Relaxed structures: C2/m TaSb2(001) on Pm-3m HfRu(110)

3 cells of TaSb2(001) on 4 of HfRu(110), with [1-10] along [1-11]; the film is strained by +2.6% and +1.2% in the plane and −1.4% along its normal. The learned potential PET-MAD placed the film on the substrate, for up to three pairs of terminations. DFT then relaxed up to 6 Å on each side of the interface, with the rest of the substrate held and the rest of the film rigid, and the same atoms of each slab alone.

The interface (24 Hf, 24 Ru, 24 Sb and 12 Ta atoms), relaxed in r2SCAN+rVV10:
84
Lattice="3.2194 4.553 0 -9.6583 4.553 0 0 0 40.32" pbc="T T F"
Hf -3.214 2.275 7.203
Hf 0.005 2.275 7.203
Hf -6.434 6.828 7.203
Hf -3.214 6.828 7.203
Ru -8.043 4.545 7.426
Ru -4.824 4.545 7.426
Ru -1.604 4.545 7.426
Ru 1.615 4.545 7.426
Ru -1.609 2.274 9.543
Hf -9.654 4.551 9.495
Hf -6.435 4.551 9.495
Hf -3.216 4.551 9.495
Hf 0.004 4.551 9.495
Ru -8.048 6.827 9.543
Ru -4.829 6.827 9.543
Ru -1.609 6.827 9.543
Hf -3.219 2.276 11.829
Hf 0 2.276 11.829
Ru -8.049 4.553 11.829
Ru -4.829 4.553 11.829
Ru -1.61 4.553 11.829
Ru 1.61 4.553 11.829
Hf -6.439 6.829 11.829
Hf -3.219 6.829 11.829
Hf -0.003 0.013 14.089
Ru -4.825 2.275 14.103
Ru -1.614 2.287 14.108
Ru 1.606 2.281 14.098
Hf -6.438 4.553 14.087
Hf -3.216 4.552 14.098
Hf 0.002 4.557 14.112
Ru -4.829 6.832 14.092
Ru -8.052 4.545 16.35
Hf -6.439 6.851 16.343
Hf -3.22 2.296 16.421
Hf -0.019 2.265 16.415
Ru -4.827 4.559 16.361
Ru -1.611 4.581 16.403
Ru 1.619 4.557 16.385
Hf -3.215 6.824 16.38
Ru -1.534 2.308 18.636
Hf -6.451 4.572 18.558
Ru -8.048 6.804 18.557
Ru -4.855 6.858 18.622
Hf -3.228 4.562 18.705
Hf 0.034 4.596 18.666
Ru -1.642 6.836 18.68
Hf -6.438 9.05 18.766
Ta 0.416 2.171 20.787
Ta -3.708 7.57 20.871
Ta -1.618 4.859 21.056
Sb -6.282 6.048 21.102
Sb -4.032 3.121 21.255
Sb 1.341 4.817 21.332
Sb -8.623 4.456 22.782
Sb -1.084 2.965 23.094
Sb -3.28 5.921 23.084
Ta 1.798 2.662 23.4
Ta -5.741 4.197 23.418
Ta -0.336 5.772 23.469
Sb -3.899 3.211 25.417
Sb 1.467 4.729 25.417
Sb -6.045 6.246 25.417
Sb 0.512 1.823 25.901
Sb -7 3.341 25.901
Sb -1.634 4.859 25.901
Ta 0.194 3.867 27.866
Ta -7.318 5.385 27.866
Ta -1.952 6.902 27.866
Sb -2.241 2.105 28.415
Sb -4.387 5.14 28.415
Sb -6.533 8.175 28.415
Sb 0.694 1.931 30.033
Sb -6.818 3.448 30.033
Sb -1.453 4.966 30.033
Ta -3.898 3.222 30.525
Ta 1.468 4.74 30.525
Ta -6.044 6.258 30.525
Sb -2.038 2.27 32.557
Sb -4.184 5.306 32.557
Sb -6.33 8.341 32.557
Sb -4.891 2.523 33.159
Sb 0.474 4.04 33.159
Sb -7.038 5.558 33.159

The strained slab of C2/m TaSb2(001) alone (24 Sb and 12 Ta atoms), relaxed in r2SCAN+rVV10:
36
Lattice="3.2194 4.553 0 -9.6583 4.553 0 0 0 25.6" pbc="T T F"
Sb -3.991 3.2 6.685
Sb 1.374 4.718 6.686
Sb -6.138 6.236 6.685
Ta 0.697 1.966 6.773
Ta -6.815 3.483 6.773
Ta -1.449 5 6.773
Sb -1.146 2.94 8.632
Sb -8.658 4.458 8.632
Sb -3.292 5.976 8.632
Ta 1.776 2.731 9.078
Ta -5.736 4.249 9.078
Ta -0.37 5.766 9.078
Sb -3.902 3.252 11.104
Sb 1.463 4.77 11.104
Sb -6.048 6.288 11.104
Sb 0.508 1.865 11.588
Sb -7.004 3.382 11.588
Sb -1.638 4.9 11.588
Ta 0.19 3.908 13.552
Ta -7.322 5.426 13.552
Ta -1.956 6.944 13.552
Sb -2.244 2.146 14.101
Sb -4.391 5.181 14.101
Sb -6.537 8.217 14.101
Sb 0.69 1.972 15.719
Sb -6.822 3.49 15.719
Sb -1.456 5.007 15.719
Ta -3.902 3.264 16.211
Ta 1.464 4.781 16.211
Ta -6.048 6.299 16.211
Sb -2.041 2.312 18.243
Sb -4.188 5.347 18.243
Sb -6.334 8.383 18.243
Sb -4.895 2.564 18.845
Sb 0.471 4.082 18.845
Sb -7.041 5.6 18.845

The interface (24 Hf, 24 Ru, 24 Sb and 12 Ta atoms), relaxed in r2SCAN+rVV10:
84
Lattice="3.2194 4.553 0 -9.6583 4.553 0 0 0 40.32" pbc="T T F"
Hf -3.214 2.275 6.619
Hf 0.005 2.275 6.619
Hf -6.434 6.828 6.619
Hf -3.214 6.828 6.619
Ru -8.043 4.545 6.843
Ru -4.824 4.545 6.843
Ru -1.604 4.545 6.843
Ru 1.615 4.545 6.843
Hf -9.654 4.551 8.911
Hf -6.435 4.551 8.911
Hf -3.216 4.551 8.911
Hf 0.004 4.551 8.911
Ru -1.609 2.274 8.96
Ru -8.048 6.827 8.96
Ru -4.829 6.827 8.96
Ru -1.609 6.827 8.96
Hf -3.219 2.276 11.245
Hf 0 2.276 11.245
Ru -8.049 4.553 11.245
Ru -4.829 4.553 11.245
Ru -1.61 4.553 11.245
Ru 1.61 4.553 11.245
Hf -6.439 6.829 11.245
Hf -3.219 6.829 11.245
Ru -4.837 2.282 13.503
Ru -1.613 2.278 13.498
Hf -6.442 4.557 13.528
Hf -3.224 4.558 13.515
Hf -0.003 4.555 13.516
Ru -8.05 6.826 13.504
Ru -4.831 6.832 13.507
Hf -6.441 9.099 13.521
Hf -3.231 2.293 15.785
Hf -0.011 2.264 15.783
Ru -8.053 4.55 15.811
Ru -4.828 4.555 15.814
Ru -1.613 4.565 15.785
Ru 1.597 4.554 15.792
Hf -6.437 6.829 15.828
Hf -3.227 6.834 15.809
Ru -1.626 2.336 17.897
Ru -8.024 6.849 17.93
Ru -1.609 6.789 17.944
Ru -4.857 6.828 17.987
Hf -0.008 4.518 18.083
Hf 0.024 0.037 18.186
Hf -6.451 4.511 18.185
Hf -3.196 4.612 18.165
Sb -6.589 6.838 20.146
Sb -1.482 1.423 20.315
Sb -4.792 3.19 20.386
Ta -5.006 5.495 22.081
Ta 2.578 4.11 22.232
Ta -2.871 2.655 22.31
Sb -7.459 3.821 22.624
Sb 0.161 2.436 22.724
Sb -2.122 5.394 22.684
Sb -4.558 3.718 24.346
Sb 0.858 5.209 24.298
Sb -6.628 6.662 24.259
Ta -1.634 3.482 24.817
Ta -9.117 4.929 24.787
Ta -3.768 6.488 24.808
Sb 0.216 2.46 26.792
Sb -7.296 3.978 26.792
Sb -1.93 5.495 26.792
Sb -2.885 2.59 27.276
Sb 2.48 4.108 27.276
Sb -5.032 5.625 27.276
Ta -1.071 1.585 29.259
Ta -3.217 4.621 29.259
Ta -5.363 7.656 29.259
Sb -5.643 2.909 29.681
Sb -0.278 4.426 29.681
Sb -7.79 5.944 29.681
Sb -2.806 2.635 31.462
Sb 2.56 4.153 31.462
Sb -4.952 5.671 31.462
Ta 0.183 2.473 31.712
Ta -7.329 3.99 31.712
Ta -1.964 5.508 31.712
Sb -1.236 3.749 33.737
Sb -8.748 5.267 33.737
Sb -3.382 6.785 33.737

The strained slab of C2/m TaSb2(001) alone (24 Sb and 12 Ta atoms), relaxed in r2SCAN+rVV10:
36
Lattice="3.2194 4.553 0 -9.6583 4.553 0 0 0 26.88" pbc="T T F"
Sb -1.241 1.25 6.726
Sb -3.608 4.504 6.728
Sb -7.029 6.508 6.799
Ta -2.806 2.618 8.646
Ta 2.552 3.974 8.68
Ta -5.11 5.738 8.664
Sb -2.015 5.493 9.011
Sb 0.129 2.386 9.082
Sb -7.465 3.902 9.09
Sb -4.548 3.719 10.693
Sb 0.838 5.193 10.706
Sb -6.653 6.735 10.86
Ta -1.685 3.458 11.139
Ta -9.118 4.968 11.224
Ta -3.768 6.5 11.2
Sb 0.211 2.473 13.193
Sb -7.301 3.99 13.193
Sb -1.936 5.508 13.193
Sb -2.891 2.603 13.677
Sb 2.475 4.12 13.677
Sb -5.037 5.638 13.677
Ta -1.076 1.598 15.661
Ta -3.222 4.633 15.661
Ta -5.368 7.668 15.661
Sb -5.649 2.921 16.082
Sb -0.283 4.439 16.082
Sb -7.795 5.956 16.082
Sb -2.811 2.648 17.863
Sb 2.554 4.165 17.863
Sb -4.958 5.683 17.863
Ta 0.177 2.485 18.113
Ta -7.335 4.003 18.113
Ta -1.969 5.52 18.113
Sb -1.242 3.762 20.138
Sb -8.754 5.28 20.138
Sb -3.388 6.797 20.138

The interface (24 Hf, 24 Ru, 24 Sb and 12 Ta atoms), relaxed in r2SCAN+rVV10:
84
Lattice="3.2194 4.553 0 -9.6583 4.553 0 0 0 40.32" pbc="T T F"
Hf -3.214 2.275 7.406
Hf 0.005 2.275 7.406
Hf -6.434 6.828 7.406
Hf -3.214 6.828 7.406
Ru -8.043 4.545 7.629
Ru -4.824 4.545 7.629
Ru -1.604 4.545 7.629
Ru 1.615 4.545 7.629
Ru -1.609 2.274 9.746
Hf -9.654 4.551 9.697
Hf -6.435 4.551 9.697
Hf -3.216 4.551 9.697
Hf 0.004 4.551 9.697
Ru -8.048 6.827 9.746
Ru -4.829 6.827 9.746
Ru -1.609 6.827 9.746
Hf -3.219 2.276 12.031
Hf 0 2.276 12.031
Ru -8.049 4.553 12.031
Ru -4.829 4.553 12.031
Ru -1.61 4.553 12.031
Ru 1.61 4.553 12.031
Hf -6.439 6.829 12.031
Hf -3.219 6.829 12.031
Ru -1.627 2.272 14.3
Ru 1.587 2.271 14.294
Hf -6.461 4.55 14.297
Hf -3.239 4.546 14.299
Hf -0.017 4.549 14.299
Hf 3.197 4.546 14.302
Ru -4.848 6.825 14.297
Ru -1.626 6.822 14.294
Hf -3.25 2.262 16.6
Hf -0.042 2.255 16.586
Ru -8.087 4.546 16.585
Ru -4.856 4.534 16.569
Ru 1.562 4.529 16.596
Ru -1.639 4.551 16.585
Hf -6.486 6.817 16.582
Hf -3.245 6.846 16.575
Ru -4.968 6.811 18.699
Ru 1.497 2.237 18.844
Ru -1.704 2.293 18.752
Hf -3.246 4.638 18.816
Ru -1.61 6.814 18.815
Hf -6.518 4.495 18.937
Hf -0.083 4.485 18.909
Hf 3.167 4.572 18.928
Sb -6.254 6.882 20.991
Sb -1.763 1.029 21.212
Sb -4.385 3.72 21.171
Sb 0.495 2.546 21.428
Sb -1.879 5.46 21.456
Sb -7.231 4.057 21.792
Ta 0.038 4.595 23.436
Ta -5.354 2.945 23.607
Ta -7.457 6.169 23.581
Sb -2.45 2.81 24.087
Sb 2.939 4.373 24.126
Sb -4.605 5.817 24.106
Sb 0.485 2.672 25.656
Sb -7.015 4.146 25.694
Sb -1.622 5.625 25.694
Ta -4.123 3.91 26.228
Ta 1.242 5.428 26.228
Ta -6.27 6.946 26.228
Sb -2.297 2.915 28.197
Sb 3.069 4.433 28.197
Sb -4.443 5.95 28.197
Sb -5.399 3.045 28.681
Sb -0.033 4.563 28.681
Sb -7.545 6.08 28.681
Ta -3.577 2.044 30.673
Ta 1.788 3.562 30.673
Ta -5.723 5.08 30.673
Sb -0.617 1.862 31.108
Sb -2.764 4.897 31.108
Sb -4.91 7.933 31.108
Ta -2.412 2.87 32.995
Sb -5.264 3.135 33.026
Ta 2.954 4.388 32.995
Sb 0.102 4.653 33.026
Ta -4.558 5.905 32.995
Sb -7.41 6.17 33.026

The strained slab of C2/m TaSb2(001) alone (24 Sb and 12 Ta atoms), relaxed in r2SCAN+rVV10:
36
Lattice="3.2194 4.553 0 -9.6583 4.553 0 0 0 25.6" pbc="T T F"
Sb -4.623 3.562 6.764
Sb 0.742 5.08 6.764
Sb -6.77 6.597 6.764
Sb 0.079 2.332 7.454
Sb -7.433 3.849 7.453
Sb -2.067 5.367 7.453
Ta -5.53 2.919 9.393
Ta -0.164 4.437 9.393
Ta -7.676 5.955 9.393
Sb -2.634 2.693 9.893
Sb 2.731 4.211 9.893
Sb -4.781 5.728 9.893
Sb 0.329 2.516 11.523
Sb -7.183 4.034 11.523
Sb -1.817 5.551 11.523
Ta -4.288 3.807 12.041
Ta 1.078 5.325 12.041
Ta -6.434 6.842 12.041
Sb -2.462 2.812 14.01
Sb 2.904 4.329 14.01
Sb -4.608 5.847 14.01
Sb -5.563 2.942 14.494
Sb -0.198 4.459 14.494
Sb -7.71 5.977 14.494
Ta -3.742 1.941 16.485
Ta 1.624 3.458 16.485
Ta -5.888 4.976 16.485
Sb -0.782 1.759 16.92
Sb -2.929 4.794 16.92
Sb -5.075 7.829 16.92
Ta -2.576 2.766 18.808
Sb -5.428 3.031 18.838
Ta 2.789 4.284 18.808
Sb -0.063 4.549 18.838
Ta -4.723 5.802 18.808
Sb -7.575 6.067 18.838
